Relaxed structures: P63/mmc InGaO3(0001) on I4/mmm Rb2HgO2(001)

10 cells of InGaO3(0001) on 6 of Rb2HgO2(001), with [41-50] along [2-10]; the film is strained by +4.4% and +0.5% in the plane and −2.1% along its normal. The learned potential PET-MAD placed the film on the substrate, for up to three pairs of terminations. DFT then relaxed up to 6 Å on each side of the interface, with the rest of the substrate held and the rest of the film rigid, and the same atoms of each slab alone.

The interface (30 Ga, 18 Hg, 30 In, 126 O and 36 Rb atoms), relaxed in r2SCAN+rVV10:
240
Lattice="4.0872 8.1744 0 -8.1744 8.1744 0 0 0 53.76" pbc="T T F"
Rb -2.037 2.052 6.659
Rb -6.124 6.139 6.659
Rb -2.037 6.139 6.659
Rb 2.05 6.139 6.659
Rb -6.124 10.226 6.659
Rb -2.037 10.226 6.659
O -4.079 4.098 7.159
O 0.009 4.098 7.159
O -8.166 8.185 7.159
O -4.079 8.185 7.159
O 0.009 8.185 7.159
O -4.079 12.273 7.159
Hg 0.004 0.006 9.129
Hg -4.083 4.093 9.129
Hg 0.004 4.093 9.129
Hg -4.083 8.18 9.129
Hg 0.004 8.18 9.129
Hg -4.083 12.268 9.129
O 0 0 11.098
O -4.087 4.087 11.098
O 0 4.087 11.098
O -4.087 8.174 11.098
O 0 8.174 11.098
O -4.087 12.261 11.098
Rb -2.044 2.044 11.5
Rb -6.131 6.131 11.5
Rb -2.044 6.131 11.5
Rb 2.044 6.131 11.5
Rb -6.131 10.218 11.5
Rb -2.044 10.218 11.5
Rb 0 0 13.859
Rb -4.087 4.087 13.859
Rb 0 4.087 13.859
Rb -4.087 8.174 13.859
Rb 0 8.174 13.859
Rb -4.087 12.261 13.859
O -2.044 2.044 14.261
O -6.131 6.131 14.261
O -2.044 6.131 14.261
O 2.044 6.131 14.261
O -6.131 10.218 14.261
O -2.044 10.218 14.261
Hg -2.044 2.044 16.245
Hg -6.131 6.131 16.245
Hg -2.044 6.131 16.245
Hg 2.044 6.131 16.245
Hg -6.131 10.218 16.245
Hg -2.044 10.218 16.245
O -2.044 2.044 18.229
O -6.131 6.131 18.229
O -2.044 6.131 18.229
O 2.044 6.131 18.229
O -6.131 10.218 18.229
O -2.044 10.218 18.229
Rb 0 0 18.631
Rb -4.087 4.087 18.631
Rb 0 4.087 18.631
Rb -4.087 8.174 18.631
Rb 0 8.174 18.631
Rb -4.087 12.261 18.631
Rb -2.044 2.044 20.99
Rb -6.131 6.131 20.99
Rb -2.044 6.131 20.99
Rb 2.044 6.131 20.99
Rb -6.131 10.218 20.99
Rb -2.044 10.218 20.99
O 0.001 0 21.38
O -4.086 4.088 21.384
O 0.005 4.089 21.38
O -4.09 8.175 21.385
O 0.005 8.176 21.38
O -4.09 12.26 21.384
Hg 0.022 4.082 23.35
Hg 0.036 8.166 23.349
Hg 4.066 8.173 23.35
Hg -4.148 8.18 23.354
Hg -4.149 12.261 23.353
Hg -0.007 12.257 23.353
O 0.025 4.08 25.297
O -4.197 8.18 25.301
O 0.054 8.157 25.295
O 4.044 8.169 25.297
O -4.197 12.259 25.299
O -0.017 12.252 25.3
Rb -2.037 6.14 25.874
Rb -2.089 10.203 25.894
Rb -2.124 14.287 25.948
Rb -2.019 2.044 25.958
Rb 2.054 6.132 26.058
Rb -6.233 10.205 26.058
O -0.329 1.828 28.469
O -1.158 5.117 28.499
O -1.975 8.362 28.494
O -2.778 11.597 28.497
O -3.622 14.861 28.475
Ga 0.021 0.149 29.238
Ga -0.778 3.454 29.258
Ga -1.601 6.726 29.299
Ga -2.435 9.955 29.309
Ga -3.263 13.204 29.274
O -2.277 3.741 30.588
O -3.1 7.024 30.611
O 2.627 8.633 30.569
O -3.923 10.28 30.608
O -4.74 13.533 30.588
O 0.581 3.313 30.691
O -0.235 6.584 30.718
O -6.781 8.209 30.678
O -1.057 9.838 30.724
O -1.878 13.108 30.703
In -3.874 5.313 31.596
In 1.849 6.949 31.602
In -4.692 8.577 31.603
In 1.031 10.222 31.599
In -5.51 11.848 31.612
In 0.214 1.314 31.925
In -0.601 4.584 31.949
In -3.055 14.398 31.937
In -1.414 7.858 31.975
In -2.233 11.131 31.963
O 1.362 5.144 32.703
O -5.181 6.778 32.701
O 0.555 8.418 32.706
O -6.002 10.043 32.7
O -0.267 11.688 32.704
O -1.193 2.615 32.791
O -2.015 5.886 32.797
O 3.708 7.525 32.79
O -2.836 9.162 32.801
O -3.652 12.433 32.797
O 0.26 1.253 34.697
Ga -1.117 2.631 34.696
O -0.557 4.523 34.697
Ga 1.335 5.083 34.696
O -3.827 5.34 34.697
Ga -1.934 5.901 34.696
Ga -5.204 6.718 34.696
O 1.895 6.975 34.697
O -1.374 7.793 34.697
Ga 0.518 8.353 34.696
O -4.644 8.61 34.697
Ga -2.752 9.171 34.696
Ga -6.021 9.988 34.696
O 1.078 10.245 34.697
O -2.192 11.062 34.697
Ga -0.299 11.623 34.696
O -5.462 11.88 34.697
Ga -3.569 12.44 34.696
O -3.009 14.332 34.697
Ga -4.387 15.71 34.696
O -1.14 2.646 36.629
O 1.312 5.098 36.629
O -1.958 5.915 36.629
O -5.228 6.733 36.629
O 3.764 7.55 36.629
O 0.494 8.368 36.629
O -2.775 9.185 36.629
O -6.045 10.003 36.629
O -0.323 11.637 36.629
O -3.593 12.455 36.629
In 0.229 1.278 37.639
In -0.588 4.547 37.639
In -3.858 5.365 37.639
In 1.864 7 37.639
In -1.406 7.817 37.639
In -4.676 8.635 37.639
In 1.046 10.269 37.639
In -2.223 11.087 37.639
In -5.493 11.904 37.639
In -3.041 14.357 37.639
O 0.78 3.179 38.65
O -2.49 3.997 38.65
O -0.037 6.449 38.65
O -3.307 7.266 38.65
O -6.577 8.084 38.65
O 2.415 8.901 38.65
O -0.855 9.719 38.65
O -4.125 10.536 38.65
O -1.672 12.988 38.65
O -4.942 13.806 38.65
O 0.202 1.314 40.583
Ga 0.762 3.206 40.583
Ga -2.508 4.023 40.583
O -0.615 4.584 40.583
O -3.885 5.401 40.583
Ga -0.056 6.475 40.583
O 1.837 7.036 40.583
Ga -3.326 7.293 40.583
O -1.432 7.854 40.583
Ga -6.595 8.11 40.583
O -4.702 8.671 40.583
Ga 2.397 8.928 40.583
Ga -0.873 9.745 40.583
O 1.02 10.306 40.583
Ga -4.143 10.562 40.583
O -2.25 11.123 40.583
O -5.52 11.941 40.583
Ga -1.691 13.015 40.583
Ga -4.96 13.832 40.583
O -3.067 14.393 40.583
O 0.816 3.19 42.548
O -2.513 3.988 42.48
O -0.002 6.46 42.548
O -3.33 7.257 42.48
O -6.541 8.095 42.548
O 2.392 8.892 42.48
O -0.819 9.73 42.548
O -4.147 10.527 42.48
O -1.637 12.999 42.548
O -4.965 13.797 42.48
In -3.815 5.385 43.454
In 1.907 7.019 43.454
In -4.633 8.654 43.454
In 1.09 10.289 43.454
In -5.45 11.924 43.454
In 0.183 1.248 43.573
In -0.635 4.517 43.573
In -1.452 7.787 43.573
In -2.27 11.057 43.573
In -3.087 14.326 43.573
O -1.16 2.624 44.494
O -1.977 5.894 44.494
O 3.745 7.529 44.494
O -2.795 9.163 44.494
O -3.612 12.433 44.494
O 1.371 5.107 44.62
O -5.168 6.742 44.62
O 0.554 8.377 44.62
O -5.986 10.012 44.62
O -0.264 11.647 44.62
Ga 1.65 5.167 46.413
Ga -4.889 6.802 46.413
Ga 0.833 8.437 46.413
Ga -5.707 10.071 46.413
Ga 0.016 11.706 46.413
O -4.42 5.182 47.09
O 1.302 6.816 47.09
O -5.238 8.451 47.09
O 0.484 10.086 47.09
O -6.055 11.721 47.09

The strained slab of P63/mmc InGaO3(0001) alone (30 Ga, 30 In and 90 O atoms), relaxed in r2SCAN+rVV10:
150
Lattice="4.0872 8.1744 0 -8.1744 8.1744 0 0 0 32" pbc="T T F"
O -0.082 4.73 6.579
O -0.899 7.999 6.579
O -7.439 9.635 6.579
O -1.717 11.269 6.579
O -2.535 14.539 6.579
Ga 0.389 3.111 7.248
Ga -0.428 6.38 7.249
Ga -6.968 8.015 7.248
Ga -1.246 9.65 7.248
Ga -2.064 12.92 7.248
O 0.728 3.186 9.027
O -0.089 6.455 9.027
O -6.629 8.09 9.027
O -0.907 9.725 9.027
O -1.724 12.995 9.026
O -2.453 4.037 9.137
O -3.271 7.307 9.137
O 2.452 8.942 9.136
O -4.088 10.577 9.137
O -4.905 13.847 9.136
In -3.802 5.412 10.061
In 1.921 7.047 10.061
In -4.619 8.682 10.061
In 1.103 10.316 10.061
In -5.436 11.952 10.061
In 0.196 1.275 10.197
In -0.622 4.545 10.197
In -1.439 7.815 10.197
In -2.256 11.084 10.197
In -3.074 14.354 10.197
O 1.289 5.105 11.091
O -5.25 6.74 11.091
O 0.472 8.374 11.091
O -6.068 10.01 11.091
O -0.345 11.644 11.091
O -1.113 2.672 11.163
O -1.931 5.942 11.163
O -2.748 9.212 11.163
O -3.565 12.481 11.163
O -4.383 15.751 11.163
O 0.263 1.258 13.058
Ga -1.115 2.635 13.056
O -0.555 4.527 13.058
Ga 1.338 5.088 13.056
O -3.825 5.345 13.058
Ga -1.932 5.905 13.056
Ga -5.202 6.723 13.056
O 1.897 6.98 13.058
O -1.372 7.797 13.058
Ga 0.52 8.357 13.056
O -4.642 8.614 13.058
Ga -2.75 9.175 13.056
Ga -6.019 9.992 13.056
O 1.08 10.249 13.058
O -2.19 11.067 13.058
Ga -0.297 11.627 13.056
O -5.46 11.884 13.058
Ga -3.567 12.445 13.056
O -3.007 14.337 13.058
Ga -4.384 15.714 13.056
O -1.138 2.65 14.989
O 1.314 5.102 14.989
O -1.956 5.92 14.989
O -5.226 6.737 14.989
O 3.766 7.555 14.989
O 0.497 8.372 14.989
O -2.773 9.19 14.989
O -6.043 10.007 14.989
O -0.321 11.642 14.989
O -3.591 12.459 14.989
In 0.231 1.282 16
In -0.586 4.552 16
In -3.856 5.369 16
In 1.866 7.004 16
In -1.404 7.822 16
In -4.673 8.639 16
In 1.049 10.274 16
In -2.221 11.091 16
In -5.491 11.909 16
In -3.039 14.361 16
O 0.782 3.183 17.01
O -2.487 4.001 17.01
O -0.035 6.453 17.01
O -3.305 7.271 17.01
O -6.575 8.088 17.01
O 2.417 8.905 17.01
O -0.853 9.723 17.01
O -4.122 10.54 17.01
O -1.67 12.993 17.01
O -4.94 13.81 17.01
O 0.204 1.318 18.944
Ga 0.764 3.21 18.943
Ga -2.506 4.027 18.943
O -0.613 4.588 18.944
O -3.883 5.406 18.944
Ga -0.054 6.48 18.943
O 1.839 7.04 18.944
Ga -3.323 7.297 18.943
O -1.43 7.858 18.944
Ga -6.593 8.115 18.943
O -4.7 8.675 18.944
Ga 2.399 8.932 18.943
Ga -0.871 9.749 18.943
O 1.022 10.31 18.944
Ga -4.141 10.567 18.943
O -2.248 11.128 18.944
O -5.518 11.945 18.944
Ga -1.689 13.019 18.943
Ga -4.958 13.837 18.943
O -3.065 14.397 18.944
O -2.51 3.992 20.84
O -3.328 7.262 20.84
O 2.394 8.897 20.84
O -4.145 10.531 20.84
O -4.963 13.801 20.84
O 0.818 3.195 20.908
O 0 6.464 20.908
O -6.539 8.099 20.908
O -0.817 9.734 20.908
O -1.635 13.004 20.908
In -3.813 5.389 21.815
In 1.909 7.024 21.815
In -4.63 8.659 21.815
In 1.092 10.294 21.815
In -5.448 11.928 21.815
In 0.185 1.252 21.933
In -0.633 4.522 21.933
In -1.45 7.791 21.933
In -2.268 11.061 21.933
In -3.085 14.331 21.933
O -1.158 2.628 22.855
O -1.975 5.898 22.855
O 3.747 7.533 22.855
O -2.793 9.168 22.855
O -3.61 12.438 22.855
O 1.373 5.112 22.98
O -5.166 6.747 22.98
O 0.556 8.382 22.98
O -5.984 10.016 22.98
O -0.262 11.651 22.98
Ga 1.652 5.171 24.774
Ga -4.887 6.806 24.774
Ga 0.835 8.441 24.774
Ga -5.704 10.076 24.774
Ga 0.018 11.711 24.774
O -4.418 5.186 25.451
O 1.304 6.821 25.451
O -5.236 8.456 25.451
O 0.487 10.091 25.451
O -6.053 11.726 25.451
